Relaxed structures from a DFT study of the C54 TiSi2(001) / CsCl-type IrAl(110) junction

They can include metastable forms and reference structures, such as a clean host or a free molecule. Learned potentials proposed many of the starting structures, and made any amorphous part.

The stack (38 Al, 38 Ir, 50 Si and 25 Ti atoms), relaxed in r2SCAN under constraints:
151
Lattice="8.366 0 0 -4.1523 11.934 0 0 0 33" pbc="T T F"
Si 0.682 1.221 6.504
Si 3.507 1.166 6.504
Ti 6.278 1.193 6.5
Si -0.67 3.552 6.504
Ti 2.101 3.58 6.5
Si 4.872 3.608 6.504
Si 3.519 5.939 6.504
Ti -2.076 5.967 6.5
Si 0.695 5.995 6.504
Si -0.658 8.326 6.504
Ti 2.113 8.354 6.5
Si 4.884 8.382 6.504
Ti -2.064 10.741 6.5
Si 3.531 10.713 6.504
Si 0.707 10.768 6.504
Ti 0 0 8.633
Si 2.771 0.028 8.629
Si 1.418 2.359 8.629
Ti 4.189 2.387 8.633
Si 6.96 2.415 8.629
Si 5.607 4.746 8.629
Ti 0.012 4.774 8.633
Si 2.783 4.801 8.629
Si 1.431 7.133 8.629
Si -1.394 7.188 8.629
Ti 4.201 7.16 8.633
Si -2.746 9.519 8.629
Ti 0.025 9.547 8.633
Si 2.795 9.575 8.629
Si 1.443 11.906 8.629
Si 6.956 0.042 10.747
Ti 0.008 2.407 10.731
Si 2.776 2.446 10.729
Si 5.602 2.37 10.734
Si -2.74 11.876 10.734
Ti 0.028 11.923 10.723
Si 1.434 4.764 10.781
Ti 4.212 4.811 10.769
Si -1.403 4.858 10.77
Si 5.633 7.14 10.819
Ti 0.02 7.166 10.826
Si 2.769 7.193 10.822
Si 1.442 9.486 10.783
Ti 4.197 9.525 10.783
Si -1.394 9.555 10.775
Ti 2.1 1.202 12.812
Si 4.863 1.217 12.794
Si 7.745 1.161 12.833
Si 0.654 3.623 12.85
Si 3.528 3.558 12.827
Si -0.637 10.713 12.821
Ti 6.302 3.565 12.854
Si -3.493 10.781 12.867
Ti 2.148 10.754 12.874
Si -0.693 5.924 13.013
Ti 2.116 5.929 12.989
Si 4.923 6.017 12.985
Si 3.492 8.313 13.004
Ti -2.071 8.393 12.988
Si 0.748 8.387 13.014
Si 3.468 1.201 14.876
Ti 6.26 1.176 14.859
Si 4.898 3.469 14.905
Ti 2.092 3.627 14.88
Ti -2.054 10.663 14.889
Si 0.734 10.825 14.893
Si 0.833 1.179 15.045
Si -0.673 3.277 14.993
Si 3.614 5.793 15.065
Si 4.786 8.479 15.083
Si 3.593 11.04 15.051
Si 0.588 6.041 15.174
Si -0.519 8.259 15.176
Ti 6.296 5.922 15.275
Ti 2.137 8.376 15.268
Ir -0.081 10.089 16.942
Ir 4.1 4.161 16.995
Ir 0.073 4.352 16.953
Ir 4.243 7.055 16.959
Ir 4.276 9.908 17.014
Ir 4.262 1.161 17.101
Al 6.347 2.753 17.142
Al 2.198 11.497 17.148
Al 1.98 2.549 17.204
Al 2.066 5.812 17.211
Al -1.982 8.437 17.206
Al -2.19 11.689 17.219
Al 0.096 8.545 19.03
Al 0.007 2.643 19.109
Al 4.248 5.634 19.148
Al -0.009 5.727 19.088
Al 4.216 11.599 19.098
Ir 2.114 1.154 19.242
Ir 6.317 1.153 19.191
Al 4.217 2.675 19.166
Ir 2.096 4.154 19.208
Ir 6.317 4.165 19.192
Al 4.196 8.565 19.174
Ir -2.041 10.083 19.214
Ir 2.135 10.07 19.191
Al 0.061 11.562 19.156
Ir -2.061 7.124 19.259
Ir 2.145 7.116 19.272
Ir 0.024 1.151 21.304
Ir 4.208 1.157 21.324
Al 2.115 2.656 21.336
Al 6.305 2.656 21.296
Ir 0.032 4.146 21.298
Ir 4.209 4.143 21.306
Al 2.123 5.64 21.319
Al 6.314 5.626 21.335
Ir 0.04 7.127 21.317
Al -2.048 8.6 21.317
Al 2.135 8.619 21.337
Ir 0.046 10.094 21.3
Ir 4.235 10.103 21.301
Al -2.036 11.586 21.335
Al 2.139 11.584 21.293
Ir 4.225 7.114 21.356
Ir 2.117 1.156 23.434
Ir 6.3 1.156 23.434
Al 0.029 2.647 23.434
Al 4.212 2.647 23.434
Ir 2.124 4.139 23.434
Ir 6.307 4.139 23.434
Al 0.037 5.631 23.434
Al 4.22 5.631 23.434
Ir -2.051 7.123 23.434
Ir 2.132 7.123 23.434
Al 0.044 8.614 23.434
Al 4.227 8.614 23.434
Ir -2.043 10.106 23.434
Ir 2.14 10.106 23.434
Al 0.052 11.598 23.434
Al 4.235 11.598 23.434
Ir 0.025 1.156 25.562
Ir 4.208 1.156 25.562
Al 2.121 2.647 25.562
Al 6.304 2.647 25.562
Ir 0.033 4.139 25.562
Ir 4.216 4.139 25.562
Al 2.128 5.631 25.562
Al 6.311 5.631 25.562
Ir 0.041 7.123 25.562
Ir 4.224 7.123 25.562
Al -2.047 8.614 25.562
Al 2.136 8.614 25.562
Ir 0.048 10.106 25.562
Ir 4.231 10.106 25.562
Al -2.039 11.598 25.562
Al 2.144 11.598 25.562

One of the parted halves (50 Si and 25 Ti atoms), relaxed in r2SCAN with the first 30 atoms held:
75
Lattice="8.366 0 0 -4.1523 11.934 0 0 0 33" pbc="T T F"
Si 0.682 1.221 6.504
Si 3.507 1.166 6.504
Ti 6.278 1.193 6.5
Si -0.67 3.552 6.504
Ti 2.101 3.58 6.5
Si 4.872 3.608 6.504
Si 3.519 5.939 6.504
Ti -2.076 5.967 6.5
Si 0.695 5.995 6.504
Si -0.658 8.326 6.504
Ti 2.113 8.354 6.5
Si 4.884 8.382 6.504
Ti -2.064 10.741 6.5
Si 3.531 10.713 6.504
Si 0.707 10.768 6.504
Ti 0 0 8.633
Si 2.771 0.028 8.629
Si 1.418 2.359 8.629
Ti 4.189 2.387 8.633
Si 6.96 2.415 8.629
Si 5.607 4.746 8.629
Ti 0.012 4.774 8.633
Si 2.783 4.801 8.629
Si 1.431 7.133 8.629
Si -1.394 7.188 8.629
Ti 4.201 7.16 8.633
Si -2.746 9.519 8.629
Ti 0.025 9.547 8.633
Si 2.795 9.575 8.629
Si 1.443 11.906 8.629
Ti 4.183 0 10.75
Si 6.939 0.027 10.769
Ti 0.006 2.387 10.75
Si 2.762 2.414 10.769
Si 5.616 2.359 10.77
Si 1.44 4.747 10.77
Si -1.415 4.8 10.77
Ti 4.195 4.774 10.75
Si 5.629 7.134 10.77
Ti 0.018 7.16 10.75
Si 2.774 7.187 10.77
Si 1.452 9.52 10.77
Ti 4.207 9.547 10.75
Si -1.403 9.574 10.77
Si -2.725 11.907 10.77
Si 4.875 1.211 12.865
Si 7.68 1.174 12.865
Si 0.698 3.598 12.865
Si 3.503 3.561 12.865
Si -0.674 5.948 12.865
Si 4.888 5.985 12.865
Si 3.516 8.335 12.865
Si 0.711 8.372 12.865
Si -0.662 10.722 12.865
Si -3.465 10.759 12.864
Ti 2.095 1.193 12.964
Ti 6.284 3.579 12.965
Ti 2.108 5.967 12.966
Ti -2.069 8.354 12.965
Ti 2.12 10.74 12.964
Si 0.516 1.209 15.01
Si 3.675 1.169 15.01
Ti 6.278 1.19 14.961
Si -0.502 3.555 15.011
Ti 2.101 3.578 14.962
Si 4.703 3.597 15.011
Si 3.688 5.946 15.011
Ti -2.076 5.966 14.963
Si 0.527 5.983 15.011
Si -0.489 8.331 15.011
Ti 2.114 8.353 14.961
Si 4.717 8.373 15.011
Ti -2.063 10.739 14.962
Si 3.7 10.717 15.009
Si 0.539 10.756 15.01

One of the parted halves (40 Al and 40 Ir atoms), relaxed in r2SCAN with the first 32 atoms held:
80
Lattice="8.366 0 0 -4.1523 11.934 0 0 0 33" pbc="T T F"
Al -0.006 0.956 23.552
Al 4.177 0.956 23.552
Ir 2.089 2.448 23.552
Ir 6.272 2.448 23.552
Al 0.001 3.94 23.552
Al 4.184 3.94 23.552
Ir 2.097 5.432 23.552
Ir 6.28 5.432 23.552
Al 0.009 6.923 23.552
Al 4.192 6.923 23.552
Ir -2.079 8.415 23.552
Ir 2.104 8.415 23.552
Al 0.017 9.907 23.552
Al 4.2 9.907 23.552
Ir -2.071 11.399 23.552
Ir 2.112 11.399 23.552
Al 2.085 0.956 25.68
Al 6.268 0.956 25.68
Ir -0.003 2.448 25.68
Ir 4.18 2.448 25.68
Al 2.093 3.94 25.68
Al 6.276 3.94 25.68
Ir 0.005 5.432 25.68
Ir 4.188 5.432 25.68
Al -2.083 6.923 25.68
Al 2.1 6.923 25.68
Ir 0.013 8.415 25.68
Ir 4.196 8.415 25.68
Al -2.075 9.907 25.68
Al 2.108 9.907 25.68
Ir 0.02 11.399 25.68
Ir 4.203 11.399 25.68
Al 2.084 0.956 17.033
Al 6.268 0.956 17.033
Al 2.093 3.939 17.033
Al 6.275 3.939 17.033
Al -2.083 6.923 17.033
Al 2.1 6.923 17.034
Al -2.075 9.907 17.033
Al 2.107 9.907 17.034
Ir -0.003 2.448 17.275
Ir 4.18 2.447 17.275
Ir 0.005 5.431 17.275
Ir 4.188 5.431 17.275
Ir 0.012 8.414 17.275
Ir 4.195 8.415 17.275
Ir 0.02 11.399 17.275
Ir 4.203 11.397 17.275
Al -0.007 0.956 19.267
Al 4.176 0.956 19.268
Al 0.001 3.94 19.268
Al 4.184 3.94 19.267
Al 0.008 6.923 19.267
Al 4.191 6.923 19.267
Al 0.016 9.907 19.267
Al 4.199 9.907 19.268
Ir 2.088 2.448 19.358
Ir 6.271 2.448 19.358
Ir 2.096 5.431 19.358
Ir 6.279 5.431 19.358
Ir -2.079 8.415 19.358
Ir 2.104 8.415 19.358
Ir -2.072 11.398 19.358
Ir 2.111 11.398 19.359
Al 2.085 0.956 21.429
Al 6.268 0.956 21.429
Ir -0.003 2.448 21.44
Ir 4.18 2.448 21.44
Al 2.093 3.94 21.429
Al 6.276 3.94 21.429
Ir 0.005 5.431 21.44
Ir 4.188 5.431 21.44
Al -2.083 6.923 21.429
Al 2.1 6.923 21.429
Ir 0.012 8.415 21.439
Ir 4.195 8.415 21.44
Al -2.075 9.907 21.429
Al 2.108 9.907 21.429
Ir 0.02 11.398 21.44
Ir 4.203 11.399 21.44
